Relaxed crystal structures

Cs3Bi2Ta3O12 (R-3m), relaxed in r2SCAN:
{"group": "R-3m", "cell": {"a": 7.491, "c": 25.305}, "sites": [["Ta", "9e", 0.5, 0, 0], ["Cs", "3b", 0, 0, 0.5], ["Cs", "6c", 0, 0, 0.0674], ["Bi", "6c", 0, 0, 0.2172], ["O", "18h", 0.5261, 0.4739, 0.0792], ["O", "18h", 0.7909, 0.2091, -0.009]]}

Cs3Bi2Ta3O12 (C2/m), relaxed in r2SCAN:
{"group": "C2/m", "cell": {"a": 12.98, "b": 7.499, "c": 9.82, "beta": 121.71}, "sites": [["Ta", "2b", 0, 0.5, 0], ["Ta", "4e", 0.25, 0.25, 0], ["Cs", "2d", 0, 0.5, 0.5], ["Cs", "4i", 0.0855, 0, 0.205], ["Bi", "4i", 0.8065, 0, 0.3521], ["O", "4i", 0.6215, 0, 0.2396], ["O", "8j", 0.8314, 0.2109, 0.2395], ["O", "4i", 0.7795, 0, -0.0279], ["O", "8j", 0.5936, 0.1865, -0.0276]]}

CsRb2Bi2Ta3O12 (R-3m), relaxed in r2SCAN:
{"group": "R-3m", "cell": {"a": 7.469, "c": 24.472}, "sites": [["Ta", "9e", 0.5, 0, 0], ["Cs", "3b", 0, 0, 0.5], ["Rb", "6c", 0, 0, 0.0633], ["Bi", "6c", 0, 0, 0.2127], ["O", "18h", 0.5269, 0.4731, 0.0817], ["O", "18h", 0.7919, 0.2081, -0.01]]}

CsBaBi2Ta3O12 (R-3m), relaxed in r2SCAN:
{"group": "R-3m", "cell": {"a": 7.527, "c": 21.164}, "sites": [["Ta", "9e", 0.5, 0, 0], ["Cs", "3b", 0, 0, 0.5], ["Ba", "3a", 0, 0, 0], ["Bi", "6c", 0, 0, 0.1918], ["O", "18h", 0.5324, 0.4676, 0.0918], ["O", "18h", 0.7922, 0.2078, -0.0141]]}

CsK2Bi2Ta3O12 (R-3m), relaxed in r2SCAN:
{"group": "R-3m", "cell": {"a": 7.452, "c": 23.85}, "sites": [["Ta", "9e", 0.5, 0, 0], ["Cs", "3b", 0, 0, 0.5], ["K", "6c", 0, 0, 0.0601], ["Bi", "6c", 0, 0, 0.209], ["O", "18h", 0.5277, 0.4723, 0.0835], ["O", "18h", 0.7928, 0.2072, -0.011]]}

CsK2Bi2Ta3O12 (C2/m), relaxed in r2SCAN:
{"group": "C2/m", "cell": {"a": 13.025, "b": 7.477, "c": 8.828, "beta": 117.71}, "sites": [["Cs", "2a", 0, 0, 0], ["K", "4i", 0.494, 0, 0.321], ["Bi", "4i", 0.2854, 0, 0.8788], ["Ta", "2c", 0, 0, 0.5], ["Ta", "4f", 0.25, 0.25, 0.5], ["O", "4i", 0.1084, 0, 0.7537], ["O", "4i", 0.2791, 0, 0.4626], ["O", "8j", 0.0949, 0.1868, 0.469], ["O", "8j", 0.1778, 0.2988, 0.2458]]}

CsTl2Bi2Ta3O12 (R-3m), relaxed in r2SCAN:
{"group": "R-3m", "cell": {"a": 7.462, "c": 24.113}, "sites": [["Ta", "9e", 0.5, 0, 0], ["Cs", "3b", 0, 0, 0.5], ["Tl", "6c", 0, 0, 0.0616], ["Bi", "6c", 0, 0, 0.2105], ["O", "18h", 0.5276, 0.4724, 0.0823], ["O", "18h", 0.7928, 0.2072, -0.0109]]}

CsRb2Bi2Nb3O12 (R-3m), relaxed in r2SCAN:
{"group": "R-3m", "cell": {"a": 7.47, "c": 24.505}, "sites": [["Nb", "9e", 0.5, 0, 0], ["Cs", "3b", 0, 0, 0.5], ["Rb", "6c", 0, 0, 0.0634], ["Bi", "6c", 0, 0, 0.2124], ["O", "18h", 0.5271, 0.4729, 0.0818], ["O", "18h", 0.7917, 0.2083, -0.01]]}

CsRb2Bi2Nb3O12 (R32), relaxed in r2SCAN:
{"group": "R32", "cell": {"a": 7.497, "c": 24.466}, "sites": [["Cs", "3a", 0, 0, 0], ["Rb", "6c", 0, 0, 0.4364], ["Bi", "6c", 0, 0, 0.2873], ["Nb", "9e", 0.5217, 0, 0.5], ["O", "18f", 0.0547, 0.5274, 0.4184], ["O", "18f", 0.0821, 0.5387, 0.8232]]}

CsBaBi2Nb3O12 (R32), relaxed in PBEsol:
{"group": "R32", "cell": {"a": 7.541, "c": 20.937}, "sites": [["Cs", "3a", 0, 0, 0], ["Ba", "3b", 0, 0, 0.5], ["Bi", "6c", 0, 0, 0.3085], ["Nb", "9e", 0.5157, 0, 0.5], ["O", "18f", 0.0635, 0.5177, 0.4079], ["O", "18f", 0.0803, 0.5422, 0.8191]]}

CsBaBi2Nb3O12 (R32), relaxed in r2SCAN:
{"group": "R32", "cell": {"a": 7.58, "c": 20.96}, "sites": [["Cs", "3a", 0, 0, 0], ["Ba", "3b", 0, 0, 0.5], ["Bi", "6c", 0, 0, 0.3085], ["Nb", "9e", 0.5174, 0, 0.5], ["O", "18f", 0.0668, 0.5181, 0.4082], ["O", "18f", 0.0809, 0.5438, 0.8185]]}

CsKBi2Nb2WO12 (C2), relaxed in r2SCAN:
{"group": "C2", "cell": {"a": 13.114, "b": 7.564, "c": 8.095, "beta": 122.48}, "sites": [["K", "2a", 0, -0.0017, 0], ["W", "2a", 0, 0.5205, 0], ["Nb", "4c", 0.2645, 0.7412, 0.0014], ["Cs", "2b", 0, 0.5005, 0.5], ["Bi", "4c", 0.1898, 0.0001, 0.5664], ["O", "4c", 0.1677, 0.8059, 0.7193], ["O", "4c", 0.6823, 0.7082, 0.7196], ["O", "4c", 0.8772, 0.4858, 0.7285], ["O", "4c", 0.0872, 0.3164, 0.9535], ["O", "4c", 0.0859, 0.6769, 0.9548], ["O", "4c", 0.7763, 0.0027, 0.9572]]}

TlBaBi2Nb3O12 (R32), relaxed in r2SCAN:
{"group": "R32", "cell": {"a": 7.537, "c": 20.408}, "sites": [["Tl", "3a", 0, 0, 0], ["Ba", "3b", 0, 0, 0.5], ["Bi", "6c", 0, 0, 0.3128], ["Nb", "9e", 0.5155, 0, 0.5], ["O", "18f", 0.0632, 0.5203, 0.4049], ["O", "18f", 0.0808, 0.5423, 0.8188]]}

CsBaBi2Nb3O12 (Cm), relaxed in r2SCAN:
{"group": "Cm", "cell": {"a": 5.574, "b": 5.546, "c": 18.945, "beta": 98.39}, "sites": [["Nb", "2a", 0.0165, 0, 0.003], ["Nb", "2a", 0.1791, 0, 0.3177], ["Nb", "2a", 0.914, 0, 0.7605], ["Cs", "2a", 0.5946, 0, 0.1615], ["Ba", "2a", 0.4583, 0, 0.8776], ["Bi", "2a", 0.8128, 0, 0.4799], ["Bi", "2a", 0.4333, 0, 0.614], ["O", "4b", 0.2568, 0.2498, -0.0158], ["O", "4b", 0.4072, 0.251, 0.2943], ["O", "4b", 0.139, 0.2548, 0.7628], ["O", "4b", 0.5702, 0.245, 0.5385], ["O", "2a", 0.063, 0, 0.0978], ["O", "2a", 0.9446, 0, 0.867], ["O", "2a", 0.2208, 0, 0.4126], ["O", "2a", 0.8206, 0, 0.6553]]}

KBaBi2Nb3O12 (Cm), relaxed in r2SCAN:
{"group": "Cm", "cell": {"a": 5.672, "b": 5.638, "c": 16.854, "beta": 99.95}, "sites": [["Nb", "2a", 0.0165, 0, 0.003], ["Nb", "2a", 0.1608, 0, 0.2483], ["Nb", "2a", 0.8909, 0, 0.7417], ["K", "2a", 0.5777, 0, 0.1256], ["Ba", "2a", 0.4449, 0, 0.8726], ["Bi", "2a", 0.8374, 0, 0.4153], ["Bi", "2a", 0.3988, 0, 0.5638], ["O", "4b", 0.2488, 0.2504, -0.0048], ["O", "4b", 0.3726, 0.25, 0.2394], ["O", "4b", 0.1238, 0.2503, 0.7544], ["O", "4b", 0.5587, 0.2516, 0.4928], ["O", "2a", 0.0615, 0, 0.116], ["O", "2a", 0.9379, 0, 0.8761], ["O", "2a", 0.1732, 0, 0.3608], ["O", "2a", 0.7999, 0, 0.6314]]}

CsBaBi2Nb3O12 (Cm), relaxed in r2SCAN:
{"group": "Cm", "cell": {"a": 5.566, "b": 5.507, "c": 19.982, "beta": 98.18}, "sites": [["Nb", "2a", 0.0165, 0, 0.003], ["Nb", "2a", 0.1671, 0, 0.3039], ["Nb", "2a", 0.8962, 0, 0.7668], ["Cs", "2a", 0.5909, 0, 0.1545], ["Bi", "2a", 0.539, 0, 0.8836], ["Ba", "2a", 0.7447, 0, 0.4558], ["Bi", "2a", 0.3141, 0, 0.5904], ["O", "4b", 0.2251, 0.2628, 0.9851], ["O", "4b", 0.4057, 0.25, 0.282], ["O", "4b", 0.1284, 0.2638, 0.7904], ["O", "4b", 0.5368, 0.25, 0.5383], ["O", "2a", 0.0559, 0, 0.0937], ["O", "2a", 0.9197, 0, 0.8884], ["O", "2a", 0.213, 0, 0.3937], ["O", "2a", 0.8526, 0, 0.6789]]}
